Relaxed surfaces of CdPdAs (F-43m)

Miller indices refer to the conventional cell with roughly a = 6.2 Å. A slab's termination, or an adsorbate's site, needn't be the most stable one. Unless it was free, the lattice is the bulk crystal's, which may come from another functional.

A (210) slab (20 As, 20 Cd and 20 Pd atoms), relaxed in r2SCAN with the first 22 atoms held:
60
Lattice="6.1898 0 0 0 13.8408 0 0 0 28.2208" pbc="T T F"
As 0 1.384 12.034
Cd 3.095 1.384 12.034
Cd 0 8.304 12.034
As 3.095 8.304 12.034
Pd 1.547 6.228 12.726
Pd 4.642 13.149 12.726
Cd 0 4.152 13.418
As 3.095 4.152 13.418
As 0 11.073 13.418
Cd 3.095 11.073 13.418
Pd 1.547 2.076 14.11
Pd 4.642 8.997 14.11
Cd 0 0 14.802
As 3.095 0 14.802
As 0 6.92 14.802
Cd 3.095 6.92 14.802
Pd 4.642 4.844 15.494
Pd 1.547 11.765 15.494
As 0 2.768 16.187
Cd 3.095 2.768 16.187
Cd 0 9.689 16.187
As 3.095 9.689 16.187
Cd 2.212 12.19 7.651
As 3.045 6.67 8.06
As 6.057 13.381 8.216
Cd 2.595 9.413 8.271
Cd 0.379 7.041 8.498
Pd 3.873 0.392 8.721
Pd 4.524 11.471 8.948
Cd 5.872 2.525 9.004
Pd 1.592 4.59 9
As 3.005 2.615 9.429
As 0.044 9.736 9.402
Pd 4.43 8.111 9.782
Pd 1.437 0.663 9.93
Cd 3.389 5.761 10.712
As 3.138 12.612 10.699
As 0.083 5.342 10.795
Cd 0.177 12.277 10.875
Pd 2.036 10.279 10.983
Pd 4.649 3.457 11.298
Pd 1.554 7.616 16.923
Pd 5.131 0.793 17.238
Cd 3.272 12.636 17.346
As 3.178 5.731 17.426
Cd 0.294 5.312 17.509
As 0.043 12.301 17.522
Pd 4.531 10.409 18.29
Pd 1.336 2.961 18.439
As 3.139 1.337 18.819
As 6.1 8.458 18.791
Pd 4.687 6.482 19.22
Cd 2.777 8.548 19.217
Pd 1.429 13.443 19.273
Pd 0.778 10.681 19.5
Cd 3.474 4.032 19.722
Cd 5.69 1.659 19.95
As 2.962 11.532 20.005
As 6.14 4.403 20.161
Cd 5.307 12.724 20.57

A (210) slab (10 As, 10 Cd and 10 Pd atoms), relaxed in r2SCAN with the first 12 atoms held:
30
Lattice="6.1898 0 0 -3.0949 6.9204 0 0 0 27.5287" pbc="T T F"
Pd -1.547 3.46 11.342
As 0 1.384 12.034
Cd 3.095 1.384 12.034
Pd 1.547 6.228 12.726
Cd 0 4.152 13.418
As 3.095 4.152 13.418
Pd 1.547 2.076 14.11
Cd 0 0 14.802
As 3.095 0 14.802
Pd -1.547 4.844 15.494
As 0 2.768 16.187
Cd 3.095 2.768 16.187
Cd -1.043 5.171 7.774
As 2.907 6.579 8.124
Pd 3.747 0.335 8.729
Cd -0.489 2.479 8.784
Pd 1.382 4.521 8.858
As 2.985 2.668 9.395
Pd 1.363 0.845 9.921
Cd 3.131 5.545 10.703
As -0.007 5.656 10.698
Pd 4.829 0.772 17.009
Cd 0.204 5.489 17.411
As 3.078 5.527 17.452
Pd 1.499 3.327 18.423
As 3.072 1.389 18.835
Pd -1.614 6.459 19.174
Cd -0.362 1.678 19.407
Cd 3.66 3.914 19.897
As 0.005 4.584 20.12

A (100) slab (10 As, 10 Cd and 10 Pd atoms), relaxed in r2SCAN with the first 16 atoms held:
30
Lattice="6.1898 0 0 0 6.1898 0 0 0 29.8545" pbc="T T F"
Cd 0 0 11.832
As 3.095 0 11.832
As 0 3.095 11.832
Cd 3.095 3.095 11.832
Pd 4.642 1.547 13.38
Pd 1.547 4.642 13.38
As 0 0 14.927
Cd 3.095 0 14.927
Cd 0 3.095 14.927
As 3.095 3.095 14.927
Pd 1.547 1.547 16.475
Pd 4.642 4.642 16.475
Cd 0 0 18.022
As 3.095 0 18.022
As 0 3.095 18.022
Cd 3.095 3.095 18.022
Pd 1.547 4.642 8.023
Cd 3.417 0.322 8.668
Cd 5.868 2.773 8.668
As 6.172 0.018 8.885
As 3.113 3.077 8.885
Pd 1.547 1.547 10.233
Pd 4.642 4.642 10.231
Pd 4.642 1.547 19.623
Pd 1.547 4.642 19.622
As 3.113 3.113 20.969
As 6.172 6.172 20.969
Cd 5.868 3.417 21.187
Cd 3.417 5.868 21.187
Pd 1.547 1.547 21.832

A (311) slab (16 As, 16 Cd and 16 Pd atoms), relaxed in r2SCAN with the first 22 atoms held:
48
Lattice="7.5809 0 0 2.527 8.381 0 0 0 29.3103" pbc="T T F"
Cd 6.317 0.381 11.389
Cd 7.581 4.571 11.389
As 1.263 1.905 12.322
As 2.527 6.095 12.322
Pd 6.317 2.667 12.789
Pd 7.581 6.857 12.789
Cd 3.79 3.429 13.255
Cd 5.054 7.619 13.255
As 5.054 0.762 14.189
As 6.317 4.952 14.189
Pd 2.527 1.524 14.655
Pd 3.79 5.714 14.655
Cd 7.581 2.286 15.122
Cd 8.844 6.476 15.122
As 2.527 3.81 16.055
As 3.79 8 16.055
Pd 6.317 0.381 16.521
Pd 7.581 4.571 16.521
Cd 3.79 1.143 16.988
Cd 5.054 5.333 16.988
As 6.317 2.667 17.921
As 7.581 6.857 17.921
Cd 5.597 4.06 7.806
Cd 3.207 5.537 8.374
As 9.541 8.082 8.387
Cd 7.334 6.312 8.461
As 8.593 3.956 8.727
Pd 7.028 2.049 9.032
Pd 4.732 0.558 9.228
Cd 2.127 1.436 9.559
Pd 5.053 5.162 10.357
Pd 3.449 7.499 10.4
As 4.909 2.728 10.479
As 6.017 7.382 10.69
Pd 2.598 3.885 10.89
Pd 3.828 3.425 18.475
Pd 5.068 7.598 18.534
Cd 8.837 4.335 18.913
Cd 9.946 8.088 18.936
As 2.342 1.504 19.581
As 3.93 5.669 19.797
Pd 7.589 2.156 20.245
Pd 5.893 4.316 20.16
Cd 6.79 6.997 20.647
Cd 4.746 1.816 20.69
Pd 9.38 6.158 20.941
As 6.61 0.166 21.596
As 7.869 4.304 21.571

A (111) slab (4 As, 4 Cd and 4 Pd atoms), relaxed in r2SCAN with the first 6 atoms held:
12
Lattice="4.3768 0 0 -2.1884 3.7905 0 0 0 26.8879" pbc="T T F"
Cd 2.188 1.263 10.764
Pd 0 0 11.657
As 0 2.527 12.551
Cd 0 0 14.337
Pd 0 2.527 15.231
As 2.188 1.263 16.124
Cd 0 2.527 7.314
Pd 2.188 1.263 8.114
As 0 0 8.757
Cd 0 2.527 17.916
Pd 2.188 1.263 18.817
As 0 0 19.421

A (311) slab (24 As, 24 Cd and 24 Pd atoms), relaxed in r2SCAN with the first 33 atoms held:
72
Lattice="7.5809 0 0 3.7905 12.5715 0 0 0 29.3103" pbc="T T F"
Cd 6.317 0.381 11.389
Cd 7.581 4.571 11.389
Cd 8.844 8.762 11.389
As 1.263 1.905 12.322
As 2.527 6.095 12.322
As 3.79 10.286 12.322
Pd 6.317 2.667 12.789
Pd 7.581 6.857 12.789
Pd 8.844 11.048 12.789
Cd 3.79 3.429 13.255
Cd 5.054 7.619 13.255
Cd 6.317 11.81 13.255
As 5.054 0.762 14.189
As 6.317 4.952 14.189
As 7.581 9.143 14.189
Pd 2.527 1.524 14.655
Pd 3.79 5.714 14.655
Pd 5.054 9.905 14.655
Cd 7.581 2.286 15.122
Cd 8.844 6.476 15.122
Cd 10.108 10.667 15.122
As 2.527 3.81 16.055
As 3.79 8 16.055
As 5.054 12.191 16.055
Pd 6.317 0.381 16.521
Pd 7.581 4.571 16.521
Pd 8.844 8.762 16.521
Cd 3.79 1.143 16.988
Cd 5.054 5.333 16.988
Cd 6.317 9.524 16.988
As 6.317 2.667 17.921
As 7.581 6.857 17.921
As 8.844 11.048 17.921
Cd 4.284 3.304 7.78
Cd 7.805 6.824 8.128
Cd 9.021 11 8.106
As 7.252 0.101 8.724
Pd 6.883 2.516 8.661
As 8.587 4.275 8.677
As 9.873 8.488 8.659
Cd 3.423 5.909 9.045
Pd 4.692 0.884 9.245
Cd 2.07 1.649 9.15
Pd 6.015 5.07 9.23
Cd 4.668 9.987 9.237
Pd 7.281 9.256 9.272
As 6.161 7.28 10.502
As 7.434 11.506 10.519
As 5.064 3.058 10.577
Pd 2.604 3.896 10.841
Pd 5.046 12.172 10.826
Pd 3.771 7.953 10.888
Pd 5.059 7.662 18.449
Pd 3.784 3.376 18.482
Pd 6.412 11.789 18.602
Cd 8.778 4.159 18.884
Cd 10.118 8.658 18.945
Cd 11.255 12.269 18.924
As 2.335 1.516 19.647
As 3.649 5.772 19.617
Pd 7.239 8.726 19.94
As 5.127 9.898 19.852
Pd 4.736 1.202 20.031
Pd 7.472 2.143 20.236
Pd 8.901 6.508 20.28
Cd 5.232 3.718 20.829
Cd 6.108 6.444 20.783
Cd 8.012 11.208 20.809
Pd 10.672 10.448 21.056
As 7.798 4.444 21.488
As 6.443 0.264 21.567
As 9.069 8.643 21.612
